Relaxed structures: Fm-3m Al(110) on P63/mmc InGaO3(11-20)

6 cells of Al(110) on 1 of InGaO3(11-20), with [1-10] along [1-100]; the film is strained by +2.3% and +0.8% in the plane and −0.9% along its normal. The learned potential PET-MAD placed the film on the substrate, for up to three pairs of terminations. DFT then relaxed up to 6 Å on each side of the interface, with the rest of the substrate held and the rest of the film rigid, and the same atoms of each slab alone.

The interface (Al54Ga22In22O66), relaxed in r2SCAN+rVV10:
164
Lattice="5.753 0 0 0 12.0271 0 0 0 43.2" pbc="T T F"
O 3.847 4.84 6.734
O 1.907 10.853 6.738
O 4.141 1.071 6.783
O 0.245 3.335 6.841
O 1.613 7.084 6.783
O 5.511 9.346 6.84
In 0.028 5.654 6.939
In 5.726 11.667 6.939
Ga 4.187 2.96 7.015
Ga 1.568 8.974 7.015
In 2.872 0.064 8.358
O 0.965 1.006 8.379
In 2.881 6.08 8.357
O 4.788 7.021 8.378
O 2.98 2.9 8.483
Ga 1.085 2.981 8.47
O 2.774 8.911 8.483
Ga 4.669 8.995 8.469
O 1.109 4.961 8.644
O 4.646 10.973 8.643
In 5.741 0.053 10.15
O 0.05 2.939 10.104
O 3.876 4.973 10.099
In 0.012 6.068 10.149
O 5.703 8.95 10.104
O 1.877 10.986 10.099
O 3.823 1.057 10.154
Ga 3.882 3.018 10.165
O 1.93 7.071 10.153
Ga 1.872 9.032 10.165
In 2.877 0 11.787
O 0.959 1.052 11.787
Ga 0.959 3.007 11.787
O 2.877 3.007 11.787
O 0.959 4.962 11.787
In 2.877 6.014 11.787
O 4.794 7.065 11.787
O 2.877 9.02 11.787
Ga 4.794 9.02 11.787
O 4.794 10.976 11.787
In 0 0 13.447
O 3.835 1.052 13.447
O 0 3.007 13.447
Ga 3.835 3.007 13.447
O 3.835 4.962 13.447
In 0 6.014 13.447
O 1.918 7.065 13.447
O 0 9.02 13.447
Ga 1.918 9.02 13.447
O 1.918 10.976 13.447
In 2.877 0 15.108
O 0.959 1.052 15.108
Ga 0.959 3.007 15.108
O 2.877 3.007 15.108
O 0.959 4.962 15.108
In 2.877 6.014 15.108
O 4.794 7.065 15.108
O 2.877 9.02 15.108
Ga 4.794 9.02 15.108
O 4.794 10.976 15.108
In 0 0 16.769
O 3.835 1.052 16.769
O 0 3.007 16.769
Ga 3.835 3.007 16.769
O 3.835 4.962 16.769
In 0 6.014 16.769
O 1.918 7.065 16.769
O 0 9.02 16.769
Ga 1.918 9.02 16.769
O 1.918 10.976 16.769
In 2.877 0 18.43
O 0.959 1.052 18.43
Ga 0.959 3.007 18.43
O 2.877 3.007 18.43
O 0.959 4.962 18.43
In 2.877 6.014 18.43
O 4.794 7.065 18.43
O 2.877 9.02 18.43
Ga 4.794 9.02 18.43
O 4.794 10.976 18.43
Ga 3.858 3.03 20.018
In 0 0 20.054
O 3.861 1.051 20.061
O 0 3.018 20.078
O 3.852 4.984 20.138
In 0.014 6.033 20.124
O 1.938 7.055 20.131
Ga 1.917 9.004 20.076
O 5.745 8.992 20.108
O 1.9 10.977 20.091
O 2.844 2.942 21.591
In 2.868 0.058 21.693
O 0.922 1.051 21.736
Ga 0.939 3.041 21.73
O 2.897 9.056 21.702
O 4.769 11.003 21.723
O 0.976 4.985 21.785
In 2.896 5.982 21.838
Ga 4.795 8.994 21.758
O 4.809 7.023 21.869
Ga 3.761 2.895 23.213
O 5.629 3.008 23.338
In 0.022 11.924 23.329
O 0.111 9.142 23.354
Ga 2.064 9.177 23.402
O 2.155 7.117 23.52
O 2.184 11.058 23.483
O 3.404 1.154 23.576
In 0.131 6.096 23.627
O 3.196 4.56 23.711
Al 2.787 0.079 24.911
Al 0.159 3.712 25.041
Al 5.413 8.606 25.071
Al 2.812 7.628 25.183
Al 2.847 4.471 25.458
Al 0.045 0.295 25.818
Al 1.623 2.269 26.736
Al 1.383 10.123 26.726
Al 4.159 10.308 26.75
Al 4.343 2.346 26.785
Al 4.396 6.23 26.818
Al 1.345 6.249 26.895
Al 2.859 8.218 28.141
Al 2.84 0.252 28.187
Al 0.025 4.222 28.215
Al 5.693 8.291 28.206
Al 2.88 4.31 28.259
Al 5.72 0.21 28.355
Al 1.428 2.257 29.649
Al 4.315 2.255 29.643
Al 1.395 10.241 29.639
Al 4.266 10.247 29.647
Al 1.419 6.279 29.679
Al 4.287 6.266 29.666
Al 2.845 0.243 31.041
Al 5.721 0.243 31.041
Al 2.845 4.252 31.041
Al 5.721 4.252 31.041
Al 2.845 8.261 31.041
Al 5.721 8.261 31.041
Al 1.406 2.245 32.461
Al 4.283 2.245 32.461
Al 1.406 6.255 32.461
Al 4.283 6.255 32.461
Al 1.406 10.264 32.461
Al 4.283 10.264 32.461
Al 2.845 0.241 33.813
Al 5.721 0.241 33.813
Al 2.845 4.25 33.813
Al 5.721 4.25 33.813
Al 2.845 8.259 33.813
Al 5.721 8.259 33.813
Al 1.406 2.246 35.279
Al 4.282 2.246 35.279
Al 1.406 6.255 35.279
Al 4.282 6.255 35.279
Al 1.406 10.264 35.279
Al 4.282 10.264 35.279
Al 2.845 0.239 36.561
Al 5.721 0.239 36.561
Al 2.845 4.248 36.561
Al 5.721 4.248 36.561
Al 2.845 8.258 36.561
Al 5.721 8.258 36.561

The strained slab of Fm-3m Al(110) alone (Al54), relaxed in r2SCAN+rVV10:
54
Lattice="5.753 0 0 0 12.0271 0 0 0 25.6" pbc="T T F"
Al 0.003 0.253 7.194
Al 2.88 0.253 7.194
Al 0.003 4.262 7.194
Al 2.88 4.262 7.194
Al 0.003 8.271 7.194
Al 2.88 8.271 7.194
Al 1.442 2.257 8.528
Al 4.318 2.257 8.528
Al 1.442 6.266 8.528
Al 4.318 6.266 8.528
Al 1.442 10.275 8.528
Al 4.318 10.275 8.528
Al 0.003 0.253 9.969
Al 2.88 0.253 9.969
Al 0.003 4.262 9.969
Al 2.88 4.262 9.969
Al 0.003 8.271 9.969
Al 2.88 8.271 9.969
Al 1.441 2.258 11.4
Al 4.318 2.258 11.4
Al 1.441 6.267 11.4
Al 4.318 6.267 11.4
Al 1.441 10.276 11.4
Al 4.318 10.276 11.4
Al 0.003 0.254 12.795
Al 2.879 0.254 12.795
Al 0.003 4.263 12.795
Al 2.879 4.263 12.795
Al 0.003 8.272 12.795
Al 2.879 8.272 12.795
Al 1.441 2.256 14.214
Al 4.318 2.256 14.214
Al 1.441 6.265 14.214
Al 4.318 6.265 14.214
Al 1.441 10.274 14.214
Al 4.318 10.274 14.214
Al 0.003 0.252 15.567
Al 2.879 0.252 15.567
Al 0.003 4.261 15.567
Al 2.879 4.261 15.567
Al 0.003 8.27 15.567
Al 2.879 8.27 15.567
Al 1.44 2.257 17.032
Al 4.317 2.257 17.032
Al 1.44 6.266 17.032
Al 4.317 6.266 17.032
Al 1.44 10.275 17.032
Al 4.317 10.275 17.032
Al 0.003 0.25 18.314
Al 2.879 0.25 18.314
Al 0.003 4.259 18.314
Al 2.879 4.259 18.314
Al 0.003 8.268 18.314
Al 2.879 8.268 18.314
